Relaxed structures from a DFT study of the Σ57 (445)[1-10] symmetric tilt grain boundary in bcc W

They can include metastable forms and reference structures, such as a clean host or a free molecule. Learned potentials proposed many of the starting structures, and made any amorphous part.

One form of the boundary (W136), relaxed in r2SCAN:
136
Lattice="4.4816 0 0 -2.2408 16.9178 0 0 0 29.151" pbc="T T T"
W 2.241 2.503 0.009
W 0 9.06 0.25
W 2.241 15.59 0.45
W 2.241 5.19 0.652
W 0 11.744 0.904
W 0 1.311 1.065
W 2.241 7.87 1.308
W 0 14.416 1.519
W 0 3.984 1.638
W 2.241 10.555 1.952
W 2.241 0.142 2.145
W 0 6.67 2.349
W 2.241 13.241 2.592
W 2.241 2.796 2.719
W 0 9.354 2.942
W 2.241 15.894 3.224
W 2.241 5.503 3.378
W 0 12.06 3.643
W 0 1.602 3.805
W 2.241 8.13 4.036
W 0 4.238 4.201
W 0 14.707 4.25
W 2.241 10.909 4.674
W 2.241 0.49 4.916
W 0 6.998 5.192
W 2.241 13.52 5.333
W 2.241 3.12 5.438
W 0 9.685 5.485
W 2.241 16.269 5.987
W 0 1.937 6.627
W 0 4.723 6.603
W 0 12.352 6.634
W 2.241 8.63 6.697
W 0 15.061 6.797
W 2.241 6.037 7.27
W 0 9.929 7.93
W 2.241 3.408 8.039
W 2.241 13.781 8.04
W 2.241 0.739 8.056
W 0 7.251 8.285
W 2.241 11.173 8.71
W 0 4.578 9.098
W 0 14.966 9.27
W 2.241 8.434 9.4
W 0 1.878 9.501
W 0 12.322 9.752
W 2.241 5.799 10.036
W 2.241 16.212 10.127
W 0 9.634 10.475
W 2.241 3.07 10.64
W 2.241 13.51 10.803
W 0 6.971 11.076
W 2.241 0.439 11.182
W 2.241 10.849 11.456
W 0 4.285 11.719
W 0 14.7 11.869
W 2.241 8.16 12.118
W 0 1.621 12.279
W 0 12.028 12.492
W 2.241 5.474 12.753
W 2.241 15.895 12.885
W 0 9.353 13.164
W 2.241 2.8 13.36
W 2.241 13.223 13.521
W 0 6.667 13.796
W 2.241 0.15 13.955
W 2.241 10.541 14.194
W 0 3.99 14.431
W 0 14.415 14.584
W 2.241 7.858 14.826
W 0 1.328 15.026
W 0 11.728 15.227
W 2.241 5.173 15.479
W 2.241 15.606 15.641
W 0 9.048 15.884
W 2.241 2.502 16.095
W 2.241 12.934 16.214
W 0 6.363 16.528
W 0 16.775 16.72
W 2.241 10.248 16.924
W 0 3.676 17.167
W 0 14.122 17.295
W 2.241 7.563 17.518
W 0 1.024 17.799
W 0 11.415 17.953
W 2.241 4.858 18.218
W 2.241 15.315 18.381
W 0 8.787 18.612
W 2.241 2.21 18.825
W 2.241 12.68 18.777
W 0 6.008 19.25
W 0 16.427 19.491
W 2.241 9.92 19.768
W 0 3.398 19.909
W 0 13.798 20.014
W 2.241 7.233 20.061
W 0 0.649 20.562
W 2.241 4.566 21.209
W 2.241 12.195 21.178
W 2.241 14.981 21.203
W 0 8.288 21.272
W 2.241 1.856 21.373
W 0 10.881 21.846
W 2.241 6.989 22.505
W 0 3.136 22.616
W 0 13.51 22.614
W 0 16.179 22.631
W 2.241 9.667 22.86
W 0 5.745 23.285
W 2.241 12.339 23.673
W 2.241 1.951 23.845
W 0 8.484 23.976
W 2.241 15.039 24.076
W 2.241 4.595 24.328
W 0 11.119 24.611
W 0 0.705 24.703
W 2.241 7.283 25.05
W 0 13.848 25.215
W 0 3.408 25.379
W 2.241 9.947 25.652
W 0 16.479 25.758
W 0 6.069 26.032
W 2.241 12.633 26.294
W 2.241 2.218 26.445
W 0 8.758 26.693
W 2.241 15.297 26.854
W 2.241 4.89 27.067
W 0 11.444 27.328
W 0 1.022 27.461
W 2.241 7.565 27.74
W 0 14.118 27.935
W 0 3.695 28.096
W 2.241 10.251 28.372
W 0 16.767 28.531
W 0 6.376 28.77
W 2.241 12.928 29.006

One form of the boundary (W132), relaxed in r2SCAN:
132
Lattice="4.4816 0 0 -2.2408 16.9178 0 0 0 28.317" pbc="T T T"
W 1.12 0.468 0.111
W 3.361 6.998 0.316
W 1.12 13.562 0.539
W 1.12 3.122 0.736
W -1.12 9.684 0.956
W 1.12 16.209 1.167
W 1.12 5.798 1.34
W -1.12 12.381 1.593
W 3.361 1.947 1.802
W 1.12 8.486 1.99
W -1.12 15.034 2.245
W 3.361 4.61 2.406
W 1.12 11.174 2.592
W 1.12 0.771 2.873
W 3.361 7.307 3.035
W 1.12 13.846 3.301
W 1.12 3.427 3.48
W -1.12 9.984 3.654
W 1.12 16.503 3.902
W 1.12 6.097 4.012
W -1.12 12.69 4.341
W 3.361 2.265 4.569
W 1.12 8.779 4.72
W -1.12 15.301 5.004
W 3.361 4.89 5.11
W 1.12 11.42 5.169
W 1.12 1.129 5.63
W 3.361 7.686 5.775
W 1.12 14.172 6.208
W 1.12 3.696 6.265
W -1.12 10.313 6.378
W 1.12 6.382 6.513
W 1.12 16.844 6.484
W 1.12 11.866 7.582
W 3.361 2.664 7.689
W 3.361 5.326 7.709
W -1.12 15.766 7.709
W 1.12 9.156 7.772
W -1.12 13.148 8.3
W 1.12 6.67 8.918
W 3.361 0.118 8.96
W 1.12 3.924 9.134
W -1.12 10.457 9.065
W 1.12 14.361 9.342
W 3.361 7.866 9.706
W 1.12 1.346 9.792
W 1.12 11.68 10.114
W 3.361 5.124 10.338
W -1.12 15.537 10.452
W 1.12 9.041 10.729
W 3.361 2.496 10.85
W -1.12 12.899 11.088
W 1.12 6.322 11.427
W 1.12 16.734 11.542
W -1.12 10.222 11.765
W 1.12 3.651 11.941
W 1.12 14.078 12.139
W 3.361 7.541 12.401
W 1.12 1.013 12.561
W 1.12 11.421 12.806
W 3.361 4.838 13.024
W -1.12 15.264 13.197
W 1.12 8.73 13.436
W 3.361 2.184 13.629
W -1.12 12.609 13.837
W 1.12 6.034 14.076
W 1.12 16.45 14.27
W -1.12 9.92 14.475
W 1.12 3.356 14.697
W 1.12 13.795 14.894
W 3.361 7.234 15.115
W 1.12 0.709 15.325
W 1.12 11.12 15.499
W 3.361 4.537 15.751
W -1.12 14.971 15.96
W 1.12 8.432 16.149
W 3.361 1.883 16.403
W -1.12 12.308 16.565
W 1.12 5.744 16.751
W 1.12 16.146 17.031
W -1.12 9.611 17.194
W 1.12 3.072 17.459
W 1.12 13.491 17.638
W 3.361 6.933 17.812
W 1.12 0.414 18.06
W 1.12 10.82 18.171
W 3.361 4.227 18.5
W -1.12 14.652 18.727
W 1.12 8.139 18.879
W 3.361 1.617 19.163
W 1.12 5.498 19.327
W -1.12 12.028 19.269
W 1.12 15.789 19.788
W -1.12 9.232 19.933
W 1.12 2.746 20.366
W 1.12 13.222 20.424
W 3.361 6.605 20.536
W 1.12 0.074 20.643
W 1.12 10.536 20.672
W 1.12 5.051 21.74
W -1.12 14.254 21.847
W 3.361 1.152 21.867
W 1.12 7.762 21.93
W -1.12 11.592 21.867
W 3.361 3.769 22.459
W 1.12 10.248 23.076
W -1.12 16.8 23.119
W 3.361 6.46 23.224
W 1.12 12.993 23.292
W 1.12 2.557 23.501
W -1.12 9.052 23.865
W 1.12 15.572 23.951
W 1.12 5.238 24.273
W -1.12 11.793 24.496
W 3.361 1.381 24.611
W 1.12 7.877 24.887
W -1.12 14.422 25.009
W 3.361 4.019 25.247
W 1.12 10.596 25.586
W 1.12 0.184 25.7
W 3.361 6.696 25.924
W 1.12 13.267 26.099
W 1.12 2.84 26.298
W -1.12 9.377 26.56
W 1.12 15.905 26.72
W 1.12 5.497 26.965
W -1.12 12.079 27.183
W 3.361 1.653 27.356
W 1.12 8.188 27.594
W -1.12 14.734 27.787
W 3.361 4.309 27.996
W 1.12 10.884 28.235

One form of the boundary (W130), relaxed in r2SCAN:
130
Lattice="4.4816 0 0 -2.2408 16.9178 0 0 0 27.8488" pbc="T T T"
W 1.12 10.672 0.003
W 1.12 0.271 0.111
W 3.361 6.78 0.3
W 1.12 13.348 0.59
W 1.12 2.933 0.688
W -1.12 9.478 1.007
W 1.12 16.003 1.169
W 1.12 5.592 1.306
W -1.12 12.169 1.665
W 3.361 1.751 1.772
W 1.12 8.291 2.02
W -1.12 14.817 2.253
W 3.361 4.401 2.361
W 1.12 10.982 2.714
W 1.12 0.568 2.848
W 3.361 7.104 3.022
W 1.12 13.637 3.337
W 1.12 3.221 3.429
W -1.12 9.801 3.713
W 1.12 16.287 3.874
W 1.12 5.887 3.967
W -1.12 12.464 4.43
W 3.361 2.046 4.534
W 1.12 8.611 4.753
W -1.12 15.106 4.989
W 3.361 4.7 5.053
W 1.12 11.308 5.476
W 1.12 0.912 5.59
W 3.361 7.459 5.754
W 1.12 3.483 6.21
W 1.12 13.891 6.153
W -1.12 10.083 6.362
W 1.12 16.567 6.443
W 1.12 6.16 6.468
W 3.361 2.496 7.446
W -1.12 12.88 7.42
W 1.12 9.131 7.589
W 3.361 5.14 7.676
W -1.12 15.539 7.664
W 3.361 0.23 8.835
W 1.12 6.795 8.796
W -1.12 10.577 8.854
W 1.12 4.098 8.974
W 1.12 14.46 8.994
W 3.361 8.005 9.487
W 1.12 1.498 9.556
W 1.12 11.868 9.653
W 3.361 5.39 10.275
W -1.12 15.763 10.317
W 1.12 9.236 10.499
W 3.361 2.719 10.611
W -1.12 13.093 10.695
W 1.12 6.535 11.296
W 3.361 0.016 11.359
W -1.12 10.42 11.491
W 1.12 3.847 11.769
W 1.12 14.246 11.843
W 3.361 7.761 12.235
W 1.12 1.228 12.35
W 1.12 11.629 12.479
W 3.361 5.044 12.882
W -1.12 15.447 12.963
W 1.12 8.949 13.218
W 3.361 2.392 13.421
W -1.12 12.803 13.531
W 1.12 6.246 13.928
W 1.12 16.647 14.035
W -1.12 10.138 14.224
W 1.12 3.57 14.514
W 1.12 13.985 14.612
W 3.361 7.439 14.931
W 1.12 0.915 15.093
W 1.12 11.326 15.231
W 3.361 4.749 15.59
W -1.12 15.167 15.697
W 1.12 8.627 15.944
W 3.361 2.101 16.177
W -1.12 12.517 16.285
W 1.12 5.936 16.639
W 1.12 16.349 16.772
W -1.12 9.814 16.946
W 1.12 3.281 17.262
W 1.12 13.697 17.354
W 3.361 7.117 17.637
W 1.12 0.631 17.798
W 1.12 11.031 17.892
W 3.361 4.453 18.355
W -1.12 14.871 18.458
W 1.12 8.307 18.677
W 3.361 1.812 18.914
W -1.12 12.217 18.977
W 1.12 5.61 19.4
W 1.12 16.006 19.514
W -1.12 9.459 19.679
W 1.12 3.027 20.077
W 1.12 13.435 20.134
W 3.361 6.835 20.286
W 1.12 0.351 20.367
W 1.12 10.758 20.392
W 3.361 4.038 21.345
W -1.12 14.421 21.37
W 1.12 7.787 21.513
W 3.361 1.379 21.588
W -1.12 11.777 21.6
W 1.12 10.123 22.72
W 3.361 6.341 22.778
W -1.12 16.688 22.759
W 1.12 2.458 22.918
W 1.12 12.82 22.898
W -1.12 8.913 23.412
W 1.12 15.42 23.48
W 1.12 5.05 23.578
W 3.361 1.155 24.242
W -1.12 11.528 24.2
W 1.12 7.682 24.423
W -1.12 14.198 24.535
W 3.361 3.825 24.62
W 1.12 10.383 25.22
W -1.12 16.902 25.283
W 3.361 6.498 25.416
W 1.12 13.071 25.694
W 1.12 2.672 25.767
W -1.12 9.157 26.16
W 1.12 15.689 26.275
W 1.12 5.289 26.404
W -1.12 11.873 26.807
W 3.361 1.47 26.887
W 1.12 7.969 27.143
W -1.12 14.526 27.346
W 3.361 4.115 27.456

The cleaved cell (W132, net moment 1.1 μB), relaxed in r2SCAN with forces of up to 0.12 eV/Å left:
132
Lattice="4.4816 0 0 -2.2408 16.9178 0 0 0 41.317" pbc="T T F"
W 1.121 12.004 6.546
W -1.12 15.883 6.95
W 1.121 9.353 7.081
W -1.12 13.204 7.401
W 1.121 6.716 7.677
W 3.361 0.161 7.828
W -1.12 10.546 7.933
W 1.121 4.038 8.269
W 1.121 14.467 8.263
W 3.361 7.892 8.535
W 1.121 1.386 8.791
W 1.121 11.775 9.005
W 3.361 5.227 9.146
W -1.12 15.622 9.422
W 1.121 9.112 9.61
W 3.361 2.572 9.715
W -1.12 12.96 10.025
W 1.121 6.442 10.221
W 1.121 16.814 10.426
W -1.12 10.283 10.66
W 1.121 3.77 10.824
W 1.121 14.154 11.086
W 3.361 7.611 11.265
W 1.121 1.095 11.484
W 1.121 11.478 11.734
W 3.361 4.934 11.884
W -1.12 15.332 12.15
W 1.121 8.795 12.352
W 3.361 2.27 12.523
W -1.12 12.664 12.773
W 1.121 6.117 12.954
W 1.121 16.528 13.197
W -1.12 9.976 13.382
W 1.121 3.449 13.601
W 1.121 13.861 13.822
W 3.361 7.3 14.002
W 1.121 0.796 14.231
W 1.121 11.181 14.417
W 3.361 4.618 14.638
W -1.12 15.038 14.876
W 1.121 8.503 15.046
W 3.361 1.967 15.299
W -1.12 12.368 15.475
W 1.121 5.832 15.639
W 1.121 16.226 15.932
W -1.12 9.675 16.103
W 1.121 3.156 16.343
W 1.121 13.555 16.549
W 3.361 7.009 16.709
W 1.121 0.489 16.95
W 1.121 10.885 17.091
W 3.361 4.312 17.377
W -1.12 14.723 17.625
W 1.121 8.217 17.797
W 3.361 1.698 18.054
W 1.121 5.574 18.225
W -1.12 12.088 18.185
W 1.121 15.869 18.677
W -1.12 9.289 18.879
W 1.121 2.806 19.217
W 1.121 13.304 19.332
W 3.361 6.654 19.444
W 1.121 0.157 19.545
W 1.121 10.622 19.603
W 1.121 5.052 20.632
W -1.12 14.326 20.677
W 3.361 1.145 20.763
W -1.12 11.657 20.788
W 1.121 7.744 20.854
W 3.361 3.754 21.337
W 1.121 10.18 21.986
W -1.12 16.744 22.012
W 3.361 6.414 22.127
W 1.121 12.904 22.167
W 1.121 2.509 22.352
W -1.12 8.997 22.761
W 1.121 15.501 22.82
W 1.121 5.188 23.173
W -1.12 11.695 23.435
W 3.361 1.325 23.489
W 1.121 7.815 23.809
W -1.12 14.333 23.877
W 3.361 3.966 24.125
W 1.121 10.518 24.506
W 1.121 0.12 24.578
W 3.361 6.641 24.832
W 1.121 13.189 24.995
W 1.121 2.779 25.178
W -1.12 9.306 25.483
W 1.121 15.828 25.586
W 1.121 5.437 25.866
W -1.12 11.999 26.093
W 3.361 1.591 26.225
W 1.121 8.115 26.516
W -1.12 14.651 26.652
W 3.361 4.253 26.882
W 1.121 10.801 27.16
W 1.121 0.389 27.283
W 3.361 6.939 27.543
W 1.121 13.472 27.735
W 1.121 3.057 27.916
W -1.12 9.613 28.19
W 1.121 16.131 28.328
W 1.121 5.741 28.577
W -1.12 12.299 28.815
W 3.361 1.881 28.943
W 1.121 8.418 29.249
W -1.12 14.956 29.423
W 3.361 4.548 29.581
W 1.121 11.095 29.89
W 1.121 0.697 30.028
W 3.361 7.239 30.292
W 1.121 13.776 30.49
W 1.121 3.363 30.66
W -1.12 9.908 30.919
W 1.121 16.449 31.086
W 1.121 6.035 31.319
W -1.12 12.603 31.63
W 3.361 2.191 31.698
W 1.121 8.704 32.069
W -1.12 15.239 32.152
W 3.361 4.853 32.314
W 1.121 11.376 32.512
W 1.121 0.97 32.783
W 3.361 7.538 32.968
W 1.121 14.039 33.042
W 1.121 3.628 33.371
W -1.12 10.198 33.4
W 1.121 16.72 33.628
W 1.121 6.266 33.912
W 3.361 2.42 34.227
W 3.361 5.067 34.771

The cleaved cell (W132), relaxed in r2SCAN:
132
Lattice="4.4816 0 0 -2.2408 16.9178 0 0 0 41.317" pbc="T T F"
W 1.121 12.033 7.048
W 3.361 5.505 7.241
W -1.12 15.884 7.441
W 1.121 9.352 7.551
W 3.361 2.825 7.764
W -1.12 13.208 7.896
W 1.121 6.665 8.102
W 3.361 0.163 8.313
W -1.12 10.534 8.428
W 1.121 4.012 8.654
W 1.121 14.436 8.746
W 3.361 7.906 8.951
W 1.121 1.378 9.155
W 1.121 11.759 9.503
W 3.361 5.224 9.705
W -1.12 15.604 9.92
W 1.121 9.083 10.093
W 3.361 2.552 10.318
W -1.12 12.946 10.527
W 1.121 6.405 10.736
W 1.121 16.794 10.937
W -1.12 10.258 11.154
W 1.121 3.723 11.366
W 1.121 14.133 11.592
W 3.361 7.598 11.781
W 1.121 1.066 12.011
W 1.121 11.457 12.231
W 3.361 4.914 12.444
W -1.12 15.314 12.652
W 1.121 8.772 12.842
W 3.361 2.237 13.069
W -1.12 12.642 13.274
W 1.121 6.094 13.464
W 1.121 16.499 13.713
W -1.12 9.959 13.888
W 1.121 3.421 14.125
W 1.121 13.839 14.33
W 3.361 7.293 14.518
W 1.121 0.764 14.756
W 1.121 11.158 14.918
W 3.361 4.602 15.16
W -1.12 15.013 15.387
W 1.121 8.481 15.549
W 3.361 1.943 15.816
W -1.12 12.35 15.983
W 1.121 5.812 16.155
W 1.121 16.201 16.451
W -1.12 9.659 16.612
W 1.121 3.133 16.868
W 1.121 13.533 17.059
W 3.361 6.992 17.223
W 1.121 0.465 17.473
W 1.121 10.864 17.596
W 3.361 4.288 17.905
W -1.12 14.7 18.143
W 1.121 8.197 18.307
W 3.361 1.675 18.582
W 1.121 5.555 18.742
W -1.12 12.071 18.696
W 1.121 15.842 19.199
W -1.12 9.273 19.381
W 1.121 2.785 19.746
W 1.121 13.277 19.841
W 3.361 6.639 19.954
W 1.121 0.128 20.065
W 1.121 10.598 20.109
W 1.121 5.043 21.149
W -1.12 14.3 21.215
W 3.361 1.135 21.28
W -1.12 11.634 21.297
W 1.121 7.735 21.365
W 3.361 3.747 21.855
W 1.121 10.182 22.496
W -1.12 16.75 22.533
W 3.361 6.413 22.64
W 1.121 12.912 22.682
W 1.121 2.512 22.878
W -1.12 8.997 23.273
W 1.121 15.508 23.344
W 1.121 5.19 23.691
W -1.12 11.705 23.942
W 3.361 1.334 24.014
W 1.121 7.82 24.318
W -1.12 14.342 24.398
W 3.361 3.971 24.65
W 1.121 10.525 25.013
W 1.121 0.128 25.1
W 3.361 6.645 25.349
W 1.121 13.196 25.507
W 1.121 2.787 25.705
W -1.12 9.308 25.994
W 1.121 15.837 26.105
W 1.121 5.442 26.381
W -1.12 12.003 26.604
W 3.361 1.6 26.744
W 1.121 8.126 27.026
W -1.12 14.66 27.167
W 3.361 4.255 27.404
W 1.121 10.81 27.665
W 1.121 0.406 27.803
W 3.361 6.933 28.055
W 1.121 13.481 28.245
W 1.121 3.071 28.438
W -1.12 9.617 28.699
W 1.121 16.148 28.843
W 1.121 5.749 29.086
W -1.12 12.306 29.328
W 3.361 1.901 29.498
W 1.121 8.43 29.751
W -1.12 14.96 29.932
W 3.361 4.552 30.148
W 1.121 11.106 30.403
W 1.121 0.714 30.553
W 3.361 7.244 30.801
W 1.121 13.786 30.996
W 1.121 3.382 31.204
W -1.12 9.91 31.417
W 1.121 16.452 31.587
W 1.121 6.055 31.814
W -1.12 12.608 32.169
W 3.361 2.21 32.35
W 1.121 8.738 32.589
W -1.12 15.246 32.649
W 3.361 4.834 32.877
W 1.121 11.391 33.019
W 1.121 0.973 33.192
W 3.361 7.504 33.429
W 1.121 14.056 33.545
W 1.121 3.642 33.748
W -1.12 10.188 33.891
W 1.121 16.738 34.054
W 1.121 6.324 34.269
